Relaxed point defects in CsZn4Ga5Se9Te3 (P1)

Each is one defect in a periodic cell, named by the atoms that it adds and removes. Nearby atoms may have rearranged, and its site needn't be the most stable one. Unless it was free, the lattice is the bulk crystal's, which may come from another functional.

Te in place of one Cs atom (Cs2Ga15Se27Te10Zn12, charge +3), loosely relaxed in r2SCAN+rVV10:
66
Lattice="-6.2436 3.6033 -7.6682 5.3731 -4.8875 -7.686 -8.8544 -12.0448 7.7651" pbc="T T T"
Te -2.024 -1.077 -13.897
Ga -1.633 -4.44 -11.967
Zn -4.071 0.622 -10.066
Se -0.891 -3.167 -10.014
Se -4.462 -1.603 -9.385
Ga 0.901 -4.641 -9.286
Se -5.292 -8.135 -8.902
Se -0.018 -6.531 -8.234
Ga -3.575 -9.519 -8.022
Ga -6.37 -1.071 -7.967
Cs -3.548 -4.992 -7.756
Zn -7.096 -7.844 -7.271
Te -6.973 -3.399 -7.027
Te 1.933 -3.275 -7.033
Te -1.808 -1.709 -6.727
Te -8.16 -10.277 -6.637
Te -5.165 0.436 -6.126
Te -2.56 -8.165 -5.974
Se -6.16 -6.602 -5.375
Ga -6.189 -11.337 -5.319
Se 2.74 -6.664 -5.281
Ga -8.87 -2.813 -5.278
Ga -0.11 -2.839 -5.131
Se -7.135 -13.491 -4.806
Se -0.977 -5.019 -4.85
Se -9.808 -4.941 -4.795
Ga -3.534 -1.238 -4.772
Ga -0.848 -9.722 -4.722
Ga -9.569 -9.564 -4.603
Se -1.721 -11.881 -4.263
Ga -4.56 -8.006 -4.3
Se -4.474 -3.361 -4.247
Zn -7.941 -6.078 -3.77
Zn 0.63 -6.219 -3.574
Se -10.639 -11.572 -3.498
Se -5.365 -10.114 -3.424
Se -8.013 -1.533 -3.4
Se 0.631 -1.456 -3.33
Zn -2.686 -4.594 -3.087
Zn -11.504 -4.539 -3.084
Zn -8.562 -13.111 -2.908
Se 0.089 -8.483 -2.862
Se -2.533 0.005 -2.944
Se -8.608 -8.295 -2.843
Zn -3.408 -11.423 -2.584
Zn -6.131 -2.94 -2.512
Se -3.689 -6.766 -2.363
Se -12.526 -6.729 -2.267
Se -4.204 -13.649 -1.798
Se -7.046 -5.072 -1.74
Ga -10.619 -7.972 -1.557
Ga -1.894 -8.122 -1.473
Se -1.683 -3.212 -1.331
Se -7.692 -11.768 -1.108
Se -11.071 -10.366 -1.085
Se -2.73 -10.183 -0.599
Ga -5.866 -13.005 -0.274
Cs -6.085 -8.45 -0.037
Zn -3.467 -2.909 0.241
Zn -9.445 -11.491 0.561
Te -9.608 -7.004 0.649
Te -4.453 -5.169 1.069
Te -5.134 -11.69 1.858
Se -8.789 -10.106 2.405
Ga -7.182 -11.509 3.483
Zn -10.695 -9.793 3.981

Te in place of one Cs atom (Cs2Ga15Se27Te10Zn12, charge -1), relaxed in r2SCAN+rVV10:
66
Lattice="-6.2436 3.6033 -7.6682 5.3731 -4.8875 -7.686 -8.8544 -12.0448 7.7651" pbc="T T T"
Ga -1.937 -4.314 -11.956
Zn -3.47 0.668 -10.117
Se -0.946 -3.155 -10.028
Se -4.476 -1.508 -9.419
Ga 0.867 -4.509 -9.148
Se -5.273 -8.103 -8.863
Se -0.041 -6.537 -8.262
Ga -6.404 -0.973 -8.116
Ga -3.556 -9.496 -7.99
Cs -3.51 -4.884 -7.75
Te -6.065 2.96 -7.302
Zn -7.059 -7.842 -7.172
Te -6.995 -3.311 -7.056
Te 2.084 -3.482 -7.03
Te -1.772 -1.625 -6.673
Te -8.054 -10.212 -6.58
Te -5.444 0.557 -6.149
Te -2.553 -8.15 -5.936
Ga -6.161 -11.368 -5.258
Se -6.16 -6.561 -5.278
Ga 0.109 -2.859 -5.317
Ga -8.905 -2.822 -5.268
Se 2.601 -6.554 -5.227
Se -9.828 -4.966 -4.758
Se -0.959 -4.972 -4.846
Ga -0.829 -9.736 -4.67
Ga -3.389 -1.138 -4.712
Se -6.993 -13.507 -4.643
Ga -9.699 -9.749 -4.604
Ga -4.554 -8.009 -4.255
Se -4.491 -3.238 -4.303
Se -1.731 -11.876 -4.151
Se -10.646 -11.852 -4.034
Zn -8.036 -6.216 -3.694
Zn 0.76 -6.233 -3.683
Se -5.338 -10.102 -3.366
Se 0.822 -1.651 -3.356
Se -8.053 -1.563 -3.396
Zn -2.699 -4.58 -3.17
Zn -8.749 -13.014 -3.016
Zn -11.509 -4.589 -3.009
Se 0.051 -8.454 -2.825
Se -8.771 -8.424 -2.802
Se -2.534 0.052 -2.843
Zn -3.429 -11.441 -2.459
Zn -6.127 -2.912 -2.532
Se -3.704 -6.76 -2.345
Se -12.533 -6.748 -2.234
Se -7.067 -5.071 -1.756
Se -4.237 -13.597 -1.61
Ga -10.731 -8.103 -1.393
Ga -1.904 -8.114 -1.45
Se -1.889 -3.254 -1.348
Se -7.805 -11.735 -1.152
Se -2.71 -10.155 -0.512
Se -11.466 -10.152 -0.429
Ga -6.145 -13.164 -0.227
Cs -6.137 -8.54 -0.016
Zn -3.501 -2.855 0.45
Zn -9.549 -11.327 0.5
Te -9.569 -6.949 0.681
Te -4.522 -5.232 1.062
Te -5.196 -11.78 1.83
Se -8.732 -10.15 2.487
Ga -7.176 -11.618 3.543
Zn -10.558 -9.767 4.117

Te in place of one Cs atom (Cs2Ga15Se27Te10Zn12, charge -3), loosely relaxed in r2SCAN+rVV10:
66
Lattice="-6.2436 3.6033 -7.6682 5.3731 -4.8875 -7.686 -8.8544 -12.0448 7.7651" pbc="T T T"
Ga -1.649 -4.364 -12.104
Zn -3.461 0.647 -10.171
Se -0.929 -3.191 -10.035
Se -4.486 -1.47 -9.406
Ga 0.927 -4.532 -9.183
Se -5.254 -8.104 -8.849
Se -0.062 -6.542 -8.268
Ga -6.35 -0.734 -8.051
Ga -3.563 -9.522 -7.964
Cs -3.461 -4.843 -7.75
Zn -7.04 -7.844 -7.141
Te -6.934 -3.18 -7.059
Te 2.025 -3.515 -6.989
Te -8.028 -10.198 -6.587
Te -1.969 -1.603 -6.56
Te -5.447 1.185 -6.449
Te -2.549 -8.154 -5.927
Ga -0.011 -2.817 -5.386
Se -6.135 -6.564 -5.269
Ga -8.849 -2.791 -5.269
Ga -6.171 -11.376 -5.24
Se 2.676 -6.62 -5.211
Ga -4.154 -0.996 -4.852
Se -9.778 -4.95 -4.775
Se -0.957 -4.992 -4.825
Ga -0.809 -9.726 -4.655
Se -7.008 -13.494 -4.619
Ga -9.681 -9.783 -4.61
Se -4.535 -3.456 -4.26
Ga -4.537 -8.009 -4.231
Se -10.605 -11.895 -4.056
Se -1.725 -11.866 -4.131
Zn -8.005 -6.207 -3.686
Zn 0.825 -6.186 -3.709
Se -5.324 -10.109 -3.356
Se 0.824 -1.681 -3.388
Se -8.002 -1.547 -3.413
Zn -2.714 -4.579 -3.167
Zn -11.462 -4.564 -3.035
Se -2.658 -0.069 -3.001
Zn -8.751 -13.059 -2.946
Se -8.741 -8.426 -2.822
Se 0.07 -8.427 -2.827
Zn -6.114 -2.954 -2.544
Zn -3.432 -11.469 -2.422
Se -3.689 -6.791 -2.314
Se -12.472 -6.717 -2.27
Se -7.079 -5.11 -1.708
Se -4.264 -13.633 -1.644
Ga -10.708 -8.111 -1.416
Ga -1.854 -8.074 -1.403
Se -1.931 -3.217 -1.378
Se -7.803 -11.78 -1.085
Se -11.417 -10.166 -0.49
Se -2.667 -10.145 -0.5
Ga -6.138 -13.239 -0.189
Te 0.048 -0.177 -0.121
Cs -6.136 -8.561 0.015
Zn -3.496 -2.798 0.44
Zn -9.602 -11.458 0.559
Te -9.578 -6.975 0.697
Te -4.507 -5.22 1.078
Te -5.193 -11.814 1.856
Se -8.754 -10.174 2.499
Ga -7.199 -11.637 3.563
Zn -10.639 -9.923 4.131

Te in place of one Cs atom (Cs2Ga15Se27Te10Zn12, charge +2, atomic moments summing to 0.7 μB), relaxed in r2SCAN+rVV10:
66
Lattice="-6.2436 3.6033 -7.6682 5.3731 -4.8875 -7.686 -8.8544 -12.0448 7.7651" pbc="T T T"
Ga -1.828 -4.406 -11.979
Zn -3.517 0.591 -10.147
Se -0.963 -3.204 -10.012
Se -4.382 -1.575 -9.414
Ga 0.824 -4.605 -9.2
Se -5.167 -8.1 -8.981
Se -0.016 -6.612 -8.24
Ga -3.521 -9.51 -7.986
Ga -6.251 -1.035 -8.002
Cs -3.438 -4.931 -7.763
Zn -6.909 -7.575 -7.456
Te 1.96 -3.458 -7.05
Te -6.902 -3.399 -7.038
Te -1.797 -1.699 -6.649
Te -7.995 -9.943 -6.403
Te -5.227 0.346 -5.989
Te -2.53 -8.158 -5.948
Se 2.797 -6.558 -5.312
Ga -8.84 -2.85 -5.304
Ga -6.09 -11.47 -5.203
Se -6.271 -6.829 -5.238
Ga 0.002 -2.896 -5.208
Se -0.904 -5.051 -4.794
Se -9.806 -5.005 -4.831
Ga -3.577 -1.322 -4.752
Se -7.161 -13.51 -4.695
Ga -0.753 -9.723 -4.725
Ga -9.878 -9.693 -4.469
Se -1.694 -11.889 -4.242
Ga -4.478 -8.07 -4.234
Se -4.455 -3.478 -4.224
Se -10.674 -11.885 -4.114
Zn 0.927 -6.254 -3.735
Zn -8.097 -6.211 -3.647
Se -8.018 -1.619 -3.406
Se -5.326 -10.18 -3.317
Se 0.809 -1.644 -3.32
Zn -2.587 -4.576 -3.063
Zn -11.458 -4.548 -3.108
Zn -8.844 -13.055 -2.952
Se 0.117 -8.465 -2.869
Se -2.586 -0.102 -2.875
Se -8.865 -8.415 -2.735
Zn -3.242 -11.289 -2.552
Zn -6.111 -2.974 -2.522
Se -3.672 -6.773 -2.341
Se -12.537 -6.697 -2.296
Se -4.501 -13.574 -1.673
Se -7.052 -5.146 -1.735
Ga -1.819 -8.051 -1.485
Ga -10.823 -8.122 -1.336
Se -1.688 -3.245 -1.25
Se -7.965 -11.652 -1.154
Se -2.693 -10.115 -0.544
Se -11.668 -10.143 -0.444
Te -3.456 -15.367 -0.112
Ga -6.434 -13.093 -0.107
Cs -6.141 -8.489 -0.032
Zn -3.424 -2.877 0.427
Zn -9.747 -11.342 0.526
Te -9.61 -6.958 0.684
Te -4.449 -5.246 1.027
Te -5.264 -11.726 1.829
Se -8.829 -10.136 2.472
Ga -7.28 -11.614 3.531
Zn -10.781 -10.026 3.915

Te in place of one Cs atom (Cs2Ga15Se27Te10Zn12, charge -2, atomic moments summing to 0.6 μB), loosely relaxed in r2SCAN+rVV10:
66
Lattice="-6.2436 3.6033 -7.6682 5.3731 -4.8875 -7.686 -8.8544 -12.0448 7.7651" pbc="T T T"
Ga -1.831 -4.276 -12.009
Zn -3.492 0.68 -10.147
Se -0.943 -3.153 -10.016
Se -4.473 -1.482 -9.414
Ga 0.899 -4.514 -9.174
Se -5.257 -8.097 -8.857
Se -0.053 -6.531 -8.267
Ga -3.561 -9.509 -7.975
Ga -6.341 -0.86 -8.042
Cs -3.482 -4.873 -7.747
Te -6.165 3.27 -7.712
Zn -7.055 -7.85 -7.164
Te -6.954 -3.254 -7.054
Te 2.05 -3.48 -7.031
Te -8.059 -10.21 -6.603
Te -1.865 -1.629 -6.639
Te -5.323 0.689 -6.148
Te -2.55 -8.144 -5.934
Ga 0.059 -2.822 -5.357
Ga -6.177 -11.367 -5.261
Se -6.147 -6.565 -5.281
Ga -8.869 -2.796 -5.279
Se 2.648 -6.543 -5.243
Se -0.953 -4.974 -4.836
Se -9.796 -4.946 -4.775
Ga -3.728 -1.114 -4.801
Se -7.053 -13.494 -4.667
Ga -0.822 -9.729 -4.665
Ga -9.715 -9.756 -4.634
Se -4.5 -3.382 -4.267
Ga -4.547 -8.01 -4.247
Se -10.653 -11.861 -4.054
Se -1.725 -11.869 -4.147
Zn -8.02 -6.211 -3.7
Zn 0.792 -6.197 -3.698
Se -5.341 -10.104 -3.368
Se 0.79 -1.646 -3.36
Se -7.998 -1.528 -3.43
Zn -2.683 -4.579 -3.151
Zn -8.772 -13.01 -2.986
Zn -11.475 -4.567 -3.029
Se -2.584 -0.021 -2.916
Se -8.769 -8.425 -2.832
Se 0.074 -8.436 -2.838
Zn -3.437 -11.451 -2.453
Zn -6.11 -2.93 -2.538
Se -3.681 -6.783 -2.332
Se -12.499 -6.709 -2.261
Se -4.281 -13.603 -1.657
Se -7.079 -5.081 -1.741
Ga -10.727 -8.099 -1.415
Ga -1.862 -8.098 -1.429
Se -1.88 -3.247 -1.327
Se -7.829 -11.731 -1.127
Se -2.687 -10.151 -0.515
Se -11.484 -10.135 -0.454
Ga -6.163 -13.181 -0.23
Cs -6.138 -8.55 -0.009
Zn -3.504 -2.822 0.443
Zn -9.61 -11.382 0.522
Te -9.577 -6.966 0.682
Te -4.511 -5.214 1.069
Te -5.223 -11.779 1.83
Se -8.769 -10.156 2.488
Ga -7.207 -11.611 3.56
Zn -10.643 -9.842 4.102

Te in place of one Zn atom (Cs3Ga15Se27Te10Zn11, charge +2), relaxed in r2SCAN+rVV10:
66
Lattice="-6.2436 3.6033 -7.6682 5.3731 -4.8875 -7.686 -8.8544 -12.0448 7.7651" pbc="T T T"
Ga -1.901 -4.427 -11.94
Zn -3.494 0.628 -10.149
Se -1.007 -3.165 -10.017
Se -4.409 -1.519 -9.41
Ga 0.689 -4.56 -9.054
Se -5.262 -8.091 -8.877
Se -0.085 -6.617 -8.188
Ga -3.544 -9.462 -7.981
Ga -6.276 -1.035 -7.989
Cs -3.521 -4.919 -7.728
Zn -7.017 -7.704 -7.227
Te -6.957 -3.365 -7.021
Te 1.953 -3.423 -7.028
Te -8.088 -10.075 -6.63
Te -1.824 -1.629 -6.605
Te -2.545 -8.129 -5.924
Te -5.251 0.322 -5.914
Ga -6.121 -11.147 -5.349
Se 2.765 -6.551 -5.277
Se -6.176 -6.537 -5.262
Ga 0.005 -2.873 -5.264
Ga -8.889 -2.839 -5.262
Se -7.268 -13.228 -4.791
Se -9.841 -4.981 -4.776
Se -0.924 -5.004 -4.791
Ga -0.803 -9.703 -4.688
Ga -3.604 -1.347 -4.717
Ga -9.698 -9.715 -4.61
Se -1.718 -11.866 -4.199
Ga -4.52 -7.915 -4.243
Se -4.483 -3.473 -4.193
Se -10.691 -11.831 -4.134
Zn -8.047 -6.18 -3.686
Zn 0.871 -6.228 -3.708
Se -5.357 -10.037 -3.378
Se 0.858 -1.601 -3.394
Se -8.069 -1.62 -3.347
Zn -2.599 -4.568 -3.058
Zn -11.487 -4.533 -3.035
Zn -8.941 -12.992 -2.916
Se 0.114 -8.442 -2.851
Se -8.791 -8.417 -2.811
Se -2.704 -0.255 -2.694
Zn -3.355 -11.262 -2.565
Zn -6.152 -2.975 -2.492
Se -12.543 -6.734 -2.276
Se -3.651 -6.723 -2.304
Se -4.353 -13.545 -1.707
Se -7.075 -5.122 -1.716
Ga -1.833 -8.073 -1.472
Ga -10.736 -8.088 -1.41
Se -7.878 -11.667 -1.195
Se -1.735 -3.228 -1.206
Se -11.575 -10.118 -0.457
Se -2.705 -10.117 -0.546
Ga -6.309 -13.122 -0.185
Cs -6.08 -8.432 -0.087
Cs 0.044 -0.113 -0.079
Zn -9.667 -11.361 0.449
Zn -3.491 -2.883 0.486
Te -9.587 -6.935 0.671
Te -4.493 -5.235 1.067
Te -5.13 -11.725 1.724
Se -8.485 -10.119 2.259
Ga -7.05 -11.632 3.488
Te -10.738 -9.871 3.892

Te in place of one Zn atom (Cs3Ga15Se27Te10Zn11, charge +1, atomic moments summing to 0.6 μB), loosely relaxed in r2SCAN+rVV10:
66
Lattice="-6.2436 3.6033 -7.6682 5.3731 -4.8875 -7.686 -8.8544 -12.0448 7.7651" pbc="T T T"
Ga -1.896 -4.429 -11.94
Zn -3.505 0.608 -10.165
Se -1.027 -3.2 -10
Se -4.422 -1.535 -9.401
Ga 0.769 -4.564 -9.134
Se -5.266 -8.102 -8.867
Se -0.07 -6.592 -8.203
Ga -3.565 -9.494 -7.966
Ga -6.283 -1.012 -7.978
Cs -3.517 -4.935 -7.722
Zn -7.023 -7.691 -7.213
Te 1.938 -3.417 -7.04
Te -6.952 -3.344 -7.008
Te -8.07 -10.05 -6.632
Te -1.859 -1.673 -6.615
Te -2.556 -8.154 -5.919
Te -5.259 0.329 -5.923
Ga -6.202 -11.205 -5.319
Se 2.755 -6.566 -5.276
Ga 0.002 -2.878 -5.287
Ga -8.897 -2.846 -5.255
Se -6.168 -6.542 -5.242
Se -7.373 -13.285 -4.875
Se -9.847 -4.986 -4.76
Se -0.931 -5.01 -4.786
Ga -0.821 -9.725 -4.666
Ga -3.575 -1.293 -4.673
Ga -9.7 -9.735 -4.62
Ga -4.533 -7.956 -4.232
Se -4.484 -3.435 -4.194
Se -1.75 -11.868 -4.148
Se -10.694 -11.845 -4.133
Zn -8.055 -6.202 -3.676
Zn 0.869 -6.228 -3.709
Se -5.355 -10.075 -3.365
Se 0.844 -1.63 -3.394
Se -8.07 -1.627 -3.348
Zn -2.613 -4.549 -3.065
Zn -8.936 -13.062 -2.956
Zn -11.505 -4.545 -3.025
Se -8.803 -8.431 -2.805
Se 0.107 -8.441 -2.848
Se -2.661 -0.084 -2.807
Zn -3.372 -11.299 -2.454
Zn -6.147 -2.979 -2.479
Se -12.557 -6.749 -2.267
Se -3.659 -6.721 -2.312
Se -7.09 -5.13 -1.707
Se -4.246 -13.486 -1.492
Ga -1.829 -8.036 -1.459
Ga -10.744 -8.098 -1.399
Se -7.876 -11.721 -1.245
Se -1.743 -3.223 -1.212
Se -11.576 -10.145 -0.475
Se -2.687 -10.053 -0.507
Ga -6.283 -13.11 -0.176
Cs -6.093 -8.446 -0.092
Cs -0.005 -0.087 -0.132
Zn -9.676 -11.445 0.387
Zn -3.501 -2.881 0.474
Te -9.618 -6.952 0.699
Te -4.507 -5.24 1.081
Te -5.131 -11.737 1.775
Se -8.419 -10.242 2.134
Ga -7.056 -11.666 3.497
Te -10.458 -9.384 3.772

Te in place of one Ga atom (Cs3Ga14Se27Te10Zn12, charge +3), relaxed in r2SCAN+rVV10:
66
Lattice="-6.2436 3.6033 -7.6682 5.3731 -4.8875 -7.686 -8.8544 -12.0448 7.7651" pbc="T T T"
Ga -1.703 -4.324 -11.96
Zn -3.427 0.595 -10.139
Se -0.885 -3.149 -9.959
Se -4.423 -1.536 -9.422
Ga 0.876 -4.677 -9.137
Se -5.259 -8.038 -8.886
Se -0.155 -6.622 -8.309
Ga -3.577 -9.451 -7.991
Ga -6.317 -1.029 -8.014
Cs -3.523 -4.905 -7.74
Zn -7.001 -7.698 -7.204
Te -6.968 -3.353 -7.028
Te 2.144 -4.034 -6.679
Te -8 -10.089 -6.607
Te -1.725 -1.692 -6.646
Te -5.187 0.359 -6.023
Te -2.575 -8.116 -5.929
Se 2.488 -6.481 -5.421
Ga -6.123 -11.292 -5.275
Se -6.16 -6.505 -5.256
Ga -8.927 -2.836 -5.348
Ga 0.01 -2.977 -5.181
Se -1.063 -5.036 -4.761
Se -7.067 -13.437 -4.747
Ga -0.879 -9.701 -4.675
Se -9.867 -4.994 -4.747
Ga -3.491 -1.264 -4.71
Ga -9.605 -9.752 -4.612
Se -1.765 -11.87 -4.171
Ga -4.55 -7.937 -4.237
Se -4.491 -3.359 -4.247
Se -10.582 -11.857 -4.067
Zn -8.019 -6.171 -3.69
Zn 0.685 -6.212 -3.618
Se -8.155 -1.45 -3.483
Se -5.367 -10.05 -3.36
Se 0.936 -1.649 -3.405
Zn -8.731 -13.058 -3.036
Zn -11.515 -4.481 -3.015
Zn -2.714 -4.537 -3.021
Se -2.545 0.006 -2.862
Se 0.07 -8.46 -2.835
Se -8.791 -8.408 -2.813
Zn -6.25 -2.898 -2.635
Zn -3.387 -11.255 -2.506
Se -12.518 -6.713 -2.279
Se -3.704 -6.725 -2.292
Se -7.101 -5.03 -1.758
Se -4.316 -13.557 -1.738
Ga -1.888 -8.067 -1.456
Ga -10.726 -8.08 -1.387
Se -7.898 -11.546 -1.199
Se -1.738 -3.179 -1.24
Se -11.538 -10.137 -0.468
Se -2.704 -10.112 -0.504
Te -6.292 -13.238 -0.171
Cs -14.868 -8.508 -0.053
Cs -6.148 -8.415 -0.079
Zn -3.613 -2.962 0.285
Zn -9.695 -11.323 0.601
Te -9.573 -6.929 0.67
Te -4.58 -5.255 1.052
Te -5.115 -11.594 1.835
Se -8.756 -10.094 2.477
Ga -7.198 -11.557 3.526
Zn -10.711 -9.863 3.962

Te in place of one Ga atom (Cs3Ga14Se27Te10Zn12, charge +1), loosely relaxed in r2SCAN+rVV10:
66
Lattice="-6.2436 3.6033 -7.6682 5.3731 -4.8875 -7.686 -8.8544 -12.0448 7.7651" pbc="T T T"
Ga -1.86 -4.417 -11.929
Zn -3.495 0.624 -10.177
Se -0.979 -3.153 -10.006
Se -4.415 -1.526 -9.419
Ga 0.815 -4.546 -9.173
Se -5.257 -8.088 -8.858
Se -0.027 -6.572 -8.245
Ga -3.559 -9.494 -7.97
Ga -6.282 -1.039 -7.988
Cs -3.496 -4.923 -7.736
Cs -6.18 3.518 -7.736
Zn -7.019 -7.748 -7.19
Te -6.953 -3.378 -7.02
Te 1.944 -3.622 -6.936
Te -8.037 -10.111 -6.563
Te -1.832 -1.662 -6.649
Te -2.544 -8.137 -5.934
Te -5.253 0.313 -5.942
Se 2.745 -6.592 -5.266
Ga -0.019 -2.879 -5.262
Ga -8.875 -2.823 -5.266
Ga -6.164 -11.31 -5.237
Se -6.147 -6.56 -5.242
Se -0.952 -5.013 -4.779
Se -7.102 -13.447 -4.702
Ga -0.791 -9.694 -4.696
Se -9.816 -4.97 -4.741
Ga -3.531 -1.266 -4.691
Ga -9.688 -9.741 -4.592
Se -1.692 -11.852 -4.231
Se -10.703 -11.846 -4.159
Ga -4.515 -7.977 -4.23
Se -4.45 -3.405 -4.199
Zn -8.005 -6.178 -3.671
Zn 0.849 -6.231 -3.703
Se 0.855 -1.611 -3.409
Se -5.314 -10.09 -3.342
Se -8.051 -1.612 -3.347
Zn -8.862 -13.029 -3.06
Zn -2.621 -4.562 -3.043
Zn -11.496 -4.506 -3.025
Se -2.592 0.03 -2.873
Se -8.84 -8.384 -2.8
Se 0.106 -8.445 -2.844
Zn -3.337 -11.379 -2.539
Zn -6.128 -2.967 -2.501
Se -12.572 -6.691 -2.271
Se -3.654 -6.748 -2.301
Se -4.085 -13.668 -1.853
Se -7.062 -5.108 -1.699
Ga -1.847 -8.105 -1.453
Ga -10.787 -8.063 -1.388
Se -8.162 -11.419 -1.317
Se -1.713 -3.218 -1.224
Se -2.689 -10.157 -0.542
Se -11.682 -10.087 -0.482
Te -6.251 -13.044 -0.37
Cs -6.14 -8.445 -0.05
Zn -3.477 -2.882 0.443
Zn -9.8 -11.309 0.519
Te -9.617 -6.948 0.692
Te -4.48 -5.232 1.056
Te -5.113 -11.578 1.921
Se -8.792 -10.128 2.393
Ga -7.228 -11.546 3.502
Zn -10.672 -9.842 3.96

Te in place of one Ga atom (Cs3Ga14Se27Te10Zn12, charge +2, atomic moments summing to 0.7 μB), relaxed in r2SCAN+rVV10:
66
Lattice="-6.2436 3.6033 -7.6682 5.3731 -4.8875 -7.686 -8.8544 -12.0448 7.7651" pbc="T T T"
Ga -1.848 -4.392 -11.957
Zn -3.498 0.606 -10.166
Se -0.963 -3.158 -10.005
Se -4.416 -1.541 -9.421
Ga 0.823 -4.589 -9.196
Se -5.248 -8.073 -8.86
Se -0.041 -6.589 -8.25
Ga -3.552 -9.48 -7.973
Ga -6.281 -1.043 -7.986
Cs -3.495 -4.93 -7.739
Cs -6.142 3.501 -7.748
Zn -7.003 -7.726 -7.191
Te -6.941 -3.383 -7.021
Te 1.978 -3.706 -6.907
Te -1.811 -1.662 -6.66
Te -8.024 -10.095 -6.576
Te -5.238 0.322 -5.953
Te -2.54 -8.143 -5.926
Se 2.695 -6.581 -5.3
Ga -8.877 -2.851 -5.293
Ga -6.151 -11.299 -5.245
Se -6.146 -6.547 -5.237
Ga -0.032 -2.9 -5.249
Se -0.969 -5.027 -4.782
Se -7.106 -13.435 -4.717
Ga -0.8 -9.707 -4.689
Se -9.834 -5.006 -4.721
Ga -3.526 -1.269 -4.7
Ga -9.663 -9.736 -4.604
Se -1.719 -11.867 -4.212
Ga -4.511 -7.962 -4.23
Se -4.455 -3.398 -4.21
Se -10.687 -11.833 -4.139
Zn -7.989 -6.178 -3.657
Zn 0.821 -6.24 -3.69
Se -8.076 -1.59 -3.385
Se 0.872 -1.617 -3.424
Se -5.329 -10.071 -3.345
Zn -8.85 -13.04 -3.068
Zn -2.638 -4.561 -3.041
Zn -11.504 -4.49 -3.011
Se -2.57 0.015 -2.874
Se 0.108 -8.46 -2.84
Se -8.84 -8.4 -2.795
Zn -3.344 -11.311 -2.531
Zn -6.153 -2.944 -2.534
Se -12.57 -6.691 -2.285
Se -3.655 -6.744 -2.296
Se -4.239 -13.595 -1.792
Se -7.056 -5.089 -1.703
Ga -1.842 -8.095 -1.455
Ga -10.787 -8.06 -1.378
Se -8.07 -11.447 -1.29
Se -1.707 -3.22 -1.231
Se -11.635 -10.111 -0.485
Se -2.688 -10.139 -0.524
Te -6.292 -13.098 -0.277
Cs -6.135 -8.398 -0.074
Zn -3.488 -2.912 0.409
Zn -9.77 -11.303 0.559
Te -9.608 -6.939 0.685
Te -4.494 -5.255 1.057
Te -5.108 -11.539 1.87
Se -8.786 -10.094 2.431
Ga -7.228 -11.543 3.502
Zn -10.713 -9.861 3.948

Cs in place of one Se atom (Cs4Ga15Se26Te9Zn12, charge +1), loosely relaxed in r2SCAN+rVV10:
66
Lattice="-6.2436 3.6033 -7.6682 5.3731 -4.8875 -7.686 -8.8544 -12.0448 7.7651" pbc="T T T"
Ga -1.849 -4.447 -11.899
Zn -3.425 0.55 -10.217
Se -0.946 -3.269 -9.956
Se -4.385 -1.557 -9.419
Ga 0.838 -4.67 -9.094
Se -5.25 -8.109 -8.893
Se -0.019 -6.685 -8.211
Ga -3.542 -9.491 -7.992
Ga -6.256 -1.056 -8.003
Cs -3.482 -4.937 -7.723
Zn -7.007 -7.793 -7.21
Te 2.008 -3.522 -7.041
Te -6.943 -3.381 -7.02
Te -1.807 -1.612 -6.65
Te -8.011 -10.169 -6.618
Te -2.58 -8.159 -5.912
Te -5.246 0.257 -5.925
Ga -6.155 -11.36 -5.266
Se -6.131 -6.588 -5.27
Ga 0.092 -2.876 -5.332
Ga -8.868 -2.81 -5.267
Se 2.845 -6.544 -5.24
Se -7.021 -13.552 -4.793
Ga -9.863 -9.758 -4.819
Se -0.905 -4.992 -4.828
Se -9.82 -4.934 -4.774
Ga -0.809 -9.686 -4.666
Ga -3.548 -1.337 -4.666
Se -1.754 -11.826 -4.195
Ga -4.552 -8.019 -4.199
Se -4.436 -3.48 -4.202
Se -10.318 -11.912 -3.822
Zn 0.896 -6.214 -3.743
Zn -7.975 -6.071 -3.748
Se 0.916 -1.663 -3.43
Se -5.376 -10.146 -3.316
Se -8.011 -1.658 -3.339
Se -9.1 -8.201 -3.124
Zn -2.559 -4.578 -3.07
Zn -11.525 -4.509 -3.068
Se 0.137 -8.426 -2.854
Se -2.596 -0.022 -2.878
Zn -8.39 -13.361 -2.781
Zn -3.429 -11.497 -2.451
Zn -6.095 -3.034 -2.49
Se -12.678 -6.666 -2.392
Se -3.614 -6.766 -2.32
Se -4.31 -13.655 -1.65
Se -7.046 -5.17 -1.703
Ga -1.813 -8.134 -1.459
Ga -10.879 -7.932 -1.491
Se -1.679 -3.234 -1.236
Cs -8.263 -10.479 -1.012
Ga -6.62 -13.403 -0.847
Se -11.779 -9.991 -0.551
Se -2.662 -10.176 -0.543
Cs 0.014 -0.087 -0.075
Cs -5.783 -8.266 0.179
Zn -3.384 -2.812 0.477
Te -9.597 -6.971 0.609
Te -4.434 -5.116 1.116
Zn -10.572 -11.07 1.244
Te -5.441 -11.926 1.452
Se -8.788 -10.082 2.474
Ga -7.152 -11.638 3.368
Zn -10.61 -9.816 4.103
